Relaxed structures: F-43m GaAs(110) on Pmc21 ScAlN2(110) [wurtzite (10-10)]

3 cells of GaAs(110) on 2 of ScAlN2(110), with [1-1-2] along [1-10]; the film is strained by +0.8% and −1.9% in the plane and +0.5% along its normal. The learned potential PET-MAD placed the film on the substrate, for up to three pairs of terminations. DFT then relaxed up to 6 Å on each side of the interface, with the rest of the substrate held and the rest of the film rigid, and the same atoms of each slab alone.

The interface (28 Al, 36 As, 36 Ga, 56 N and 28 Sc atoms), relaxed in r2SCAN+rVV10:
184
Lattice="0 6.7844 0 -9.8678 0 0 0 0 56" pbc="T T F"
Sc -7.352 4.677 6.582
Sc -2.418 4.677 6.582
N -5.464 1.122 6.699
N -0.53 1.122 6.699
N -5.371 4.73 6.741
N -0.437 4.73 6.741
Al -7.2 1.223 7.064
Al -2.266 1.223 7.064
Al -9.832 6.357 7.548
N -7.933 6.409 7.515
Al -4.899 6.357 7.548
N -2.999 6.409 7.515
Sc -4.944 2.88 7.572
Sc -0.011 2.88 7.572
N -7.704 2.896 7.676
N -2.77 2.896 7.676
Sc -7.413 6.293 9.542
Sc -2.479 6.293 9.542
N -5.261 6.376 9.511
N -0.327 6.376 9.511
N -5.431 2.754 9.6
N -0.498 2.754 9.6
Al -7.301 2.873 9.594
Al -2.368 2.873 9.594
N -7.898 1.298 10.404
N -2.964 1.298 10.404
Al -9.79 1.21 10.474
Al -4.856 1.21 10.474
Sc -4.944 4.517 10.517
Sc -0.01 4.517 10.517
N -7.71 4.477 10.561
N -2.776 4.477 10.561
Sc -7.404 1.184 12.402
N -5.242 1.225 12.379
Sc -2.47 1.184 12.402
N -0.308 1.225 12.379
Al -7.309 4.495 12.447
Al -2.375 4.495 12.447
N -5.431 4.391 12.505
N -0.497 4.391 12.505
N -7.898 2.951 13.315
N -2.964 2.951 13.315
Al -9.776 2.847 13.373
Al -4.842 2.847 13.373
N -7.709 6.117 13.441
N -2.775 6.117 13.441
Sc -4.937 6.158 13.418
Sc -0.003 6.158 13.418
Sc -7.404 2.81 15.298
Sc -2.47 2.81 15.298
N -5.242 2.852 15.275
N -0.308 2.852 15.275
Al -7.309 6.121 15.344
Al -2.375 6.121 15.344
N -5.431 6.018 15.402
N -0.497 6.018 15.402
N -7.898 4.577 16.211
N -2.964 4.577 16.211
N -7.709 0.959 16.338
Sc -4.937 1 16.314
N -2.775 0.959 16.338
Sc -0.003 1 16.314
Al -9.776 4.473 16.269
Al -4.842 4.473 16.269
Al -7.309 0.963 18.24
Al -2.375 0.963 18.24
Sc -7.404 4.436 18.195
Sc -2.47 4.436 18.195
N -5.242 4.478 18.171
N -0.308 4.478 18.171
N -5.431 0.86 18.298
N -0.497 0.86 18.298
N -7.898 6.203 19.107
N -2.964 6.203 19.107
N -7.709 2.585 19.234
Sc -4.937 2.627 19.211
N -2.775 2.585 19.234
Sc -0.003 2.627 19.211
Al -9.776 6.1 19.165
Al -4.842 6.1 19.165
Al -7.317 2.59 21.137
Al -2.377 2.587 21.093
Sc -7.419 6.06 21.093
N -5.249 6.128 21.068
Sc -2.488 6.098 21.143
N -0.316 6.095 21.066
N -5.444 2.53 21.197
N -0.489 2.484 21.169
Al -9.747 0.938 22.004
N -7.861 1.035 22.028
N -2.984 1.111 22.022
Al -4.863 0.973 22.052
N -7.769 4.199 22.133
N -2.786 4.166 22.059
Sc -0.042 4.232 22.099
Sc -4.936 4.304 22.081
N -0.238 0.989 23.851
Al -2.409 4.258 23.938
N -5.305 1.003 23.957
Sc -2.414 1.137 24
Al -7.374 4.305 24.007
Sc -7.498 0.889 24.062
N -0.547 4.024 24.106
N -5.505 4.312 24.065
N -2.709 5.992 24.423
Al -5 2.679 24.745
Sc -0.236 5.913 24.916
Al -9.794 2.492 24.983
N -7.888 5.844 24.983
Sc -4.649 6.041 24.987
N -7.898 2.738 25.066
N -3.193 2.967 25.072
As -6.839 3.005 26.695
Ga -7.774 5.307 26.896
Ga -3.385 2.862 26.976
Ga -0.888 1.057 27.101
As -3.404 0.529 27.182
As -0.274 5.382 27.408
Ga -7.577 1.907 28.93
As -6.734 6.402 28.934
As -3.433 4.149 29.076
As -0.143 1.967 29.205
Ga -4.294 6.45 29.181
Ga -0.998 4.214 29.331
As -6.735 3.004 31.012
Ga -7.518 5.317 31.032
Ga -0.97 0.787 31.137
Ga -4.29 3.002 31.085
As -3.42 0.744 31.155
As -0.096 5.339 31.225
Ga -7.561 1.905 33.115
As -0.147 1.888 33.115
As -3.436 4.15 33.115
Ga -0.982 4.166 33.115
As -6.725 6.411 33.115
Ga -4.272 6.428 33.115
As -3.436 0.758 35.123
Ga -0.982 0.774 35.123
As -6.725 3.019 35.123
Ga -4.272 3.036 35.123
Ga -7.561 5.297 35.123
As -0.147 5.281 35.123
Ga -7.561 1.905 37.132
As -0.147 1.888 37.132
As -3.436 4.15 37.132
Ga -0.982 4.166 37.132
As -6.725 6.411 37.132
Ga -4.272 6.428 37.132
As -3.436 0.758 39.14
Ga -0.982 0.774 39.141
As -6.725 3.019 39.14
Ga -4.272 3.036 39.141
Ga -7.561 5.297 39.141
As -0.147 5.281 39.14
Ga -7.561 1.905 41.149
As -0.147 1.888 41.149
As -3.436 4.15 41.149
Ga -0.982 4.166 41.149
As -6.725 6.411 41.149
Ga -4.272 6.428 41.149
As -3.436 0.758 43.157
Ga -0.982 0.774 43.157
As -6.725 3.019 43.157
Ga -4.272 3.036 43.157
Ga -7.561 5.297 43.157
As -0.147 5.281 43.157
Ga -7.571 1.892 45.147
Ga -0.992 4.153 45.147
Ga -4.281 6.415 45.147
As -0.162 1.867 45.181
As -3.451 4.129 45.181
As -6.74 6.39 45.181
As -3.428 0.757 47.152
As -6.718 3.018 47.152
As -0.139 5.28 47.152
Ga -0.968 0.778 47.257
Ga -4.258 3.04 47.257
Ga -7.547 5.301 47.257
Ga -7.797 1.567 48.753
Ga -1.218 3.829 48.753
Ga -4.508 6.09 48.753
As -0.252 1.722 49.424
As -3.541 3.984 49.424
As -6.83 6.245 49.424

The strained slab of F-43m GaAs(110) alone (36 As and 36 Ga atoms), relaxed in r2SCAN+rVV10:
72
Lattice="0 6.7844 0 -9.8678 0 0 0 0 35.84" pbc="T T F"
As -3.554 0.594 6.632
As -6.843 2.856 6.633
As -0.265 5.117 6.633
Ga -1.231 0.439 7.302
Ga -4.52 2.701 7.302
Ga -7.809 4.962 7.302
Ga -7.559 1.913 8.8
Ga -0.98 4.174 8.799
Ga -4.27 6.435 8.8
As -0.152 1.89 8.902
As -3.441 4.151 8.902
As -6.731 6.413 8.902
As -3.462 0.742 10.875
Ga -1.002 0.767 10.909
As -6.752 3.004 10.875
Ga -4.293 3.029 10.909
Ga -7.581 5.29 10.909
As -0.173 5.265 10.874
Ga -7.573 1.909 12.899
As -0.159 1.892 12.898
As -3.448 4.154 12.898
Ga -0.994 4.17 12.899
As -6.737 6.415 12.898
Ga -4.284 6.432 12.899
As -3.448 0.762 14.907
Ga -0.994 0.778 14.907
As -6.737 3.023 14.907
Ga -4.284 3.039 14.907
Ga -7.573 5.301 14.907
As -0.159 5.285 14.907
Ga -7.573 1.909 16.916
As -0.159 1.892 16.915
As -3.448 4.154 16.915
Ga -0.994 4.17 16.916
As -6.737 6.415 16.915
Ga -4.284 6.432 16.916
As -3.448 0.762 18.924
Ga -0.994 0.778 18.924
As -6.737 3.023 18.924
Ga -4.284 3.039 18.924
Ga -7.573 5.301 18.924
As -0.159 5.285 18.924
Ga -7.573 1.909 20.933
As -0.159 1.892 20.933
As -3.448 4.154 20.933
Ga -0.994 4.17 20.933
As -6.737 6.415 20.933
Ga -4.284 6.432 20.933
As -3.448 0.762 22.941
Ga -0.994 0.778 22.941
As -6.737 3.023 22.941
Ga -4.284 3.039 22.941
Ga -7.573 5.301 22.941
As -0.159 5.285 22.941
Ga -7.582 1.896 24.93
Ga -1.004 4.157 24.93
Ga -4.293 6.418 24.93
As -0.173 1.871 24.965
As -3.463 4.133 24.965
As -6.752 6.394 24.965
As -3.44 0.761 26.936
As -6.729 3.022 26.936
As -0.151 5.284 26.936
Ga -0.98 0.782 27.041
Ga -4.269 3.044 27.041
Ga -7.559 5.305 27.041
Ga -7.809 1.571 28.537
Ga -1.23 3.833 28.537
Ga -4.519 6.094 28.537
As -0.264 1.726 29.208
As -3.553 3.988 29.208
As -6.842 6.249 29.208
